Crystal record: CrZn6Ga6 (C2/m)

This crystal was built from MnGa12 (Im-3; itself a constructed crystal) by replacing 50% of the Ga by Zn in an ordered pattern, then replacing Mn by Cr.

Method
r2SCAN: meta-GGA DFT (VASP), gave the structure
PBEsol: plane-wave DFT (GPAW), relaxed for itself
PBEsol+SOC: plane-wave DFT (VASP), at the r2SCAN geometry

Computing times, on virtual CPUs of a shared AMD EPYC server
Method | k-points | One run
r2SCAN (VASP) | 6×6×6 | not given
r2SCAN (GPAW) | 6×6×6 | 25 min on 8 CPUs
PBEsol (GPAW) | 6×6×6 | 9.1 min on 8 CPUs
PBEsol+SOC (VASP) | 6×6×6 | not given
v2-sregTM (VASP) | 6×6×6 | not given
PBEsol+DMFT (w2dynamics) | 6×6×6 | not given
One run is the wall time to compute the 13-atom cell from scratch, at fixed geometry with those k-points, plus any analysis of its bands, orbitals and charges, which differs between methods. DMFT's k-points and times are for primitive cells, which can have fewer atoms, and one run covers its bands and all the iterations of its loop.

r2SCAN tends to overstate a metal's moments. The density of states is a broadened average over interpolated bands, and can be 20% or more from the value at the Fermi level itself. The spins were started parallel, and another order may lie lower.

Structure
The crystal is monoclinic (C2/m). Its primitive cell in extended XYZ format, in Å:
13
Lattice="-3.7115 3.5688 3.9977 3.7115 -3.4982 3.9206 3.7115 3.4982 -3.9206" pbc="T T T"
Cr 0 0 0
Ga 5.115 1.373 0.021
Ga -1.403 2.196 3.977
Ga 1.403 2.196 3.977
Ga 2.308 1.373 0.021
Ga 3.712 -1.264 2.482
Ga 0 4.833 1.516
Zn 2.365 3.547 -1.522
Zn 1.346 0.021 5.52
Zn 1.346 0.049 2.399
Zn 2.365 3.52 1.599
Zn 0 2.209 1.546
Zn 3.712 1.36 2.451

Properties
Property | Method and value
Formation energy (eV/atom) | r2SCAN gives 0.052
Spin moment per atom (μB) | r2SCAN gives 0.25, PBEsol gives 0.20, PBEsol+SOC gives 0.22
Volume per atom (Å³) | r2SCAN gives 15.97, PBEsol gives 15.57
Density of states within 0.4 eV of E_F (states/eV per atom) | r2SCAN gives 0.34, PBEsol gives 0.41, PBEsol+SOC gives 0.40

It has no band gap in r2SCAN. OFR2 in the program VASP has no result, as it failed a test of convergence. Dynamical mean-field theory (PBEsol+DMFT in w2dynamics; U = 4.5 eV and J = 0.7 eV on Cr d) describes the paramagnet at 600 K. Such results depend on U and J. The paramagnet is a bad metal, in which d electrons of Cr scatter too strongly to form quasiparticles, so it has no mass enhancement. It has unscreened d moments of up to 2.8 μB.

Stability
At 0 K, the machine-learned potential MACE-MPA-0 finds no imaginary vibration at the zone centre. In r2SCAN it is unstable against its elements.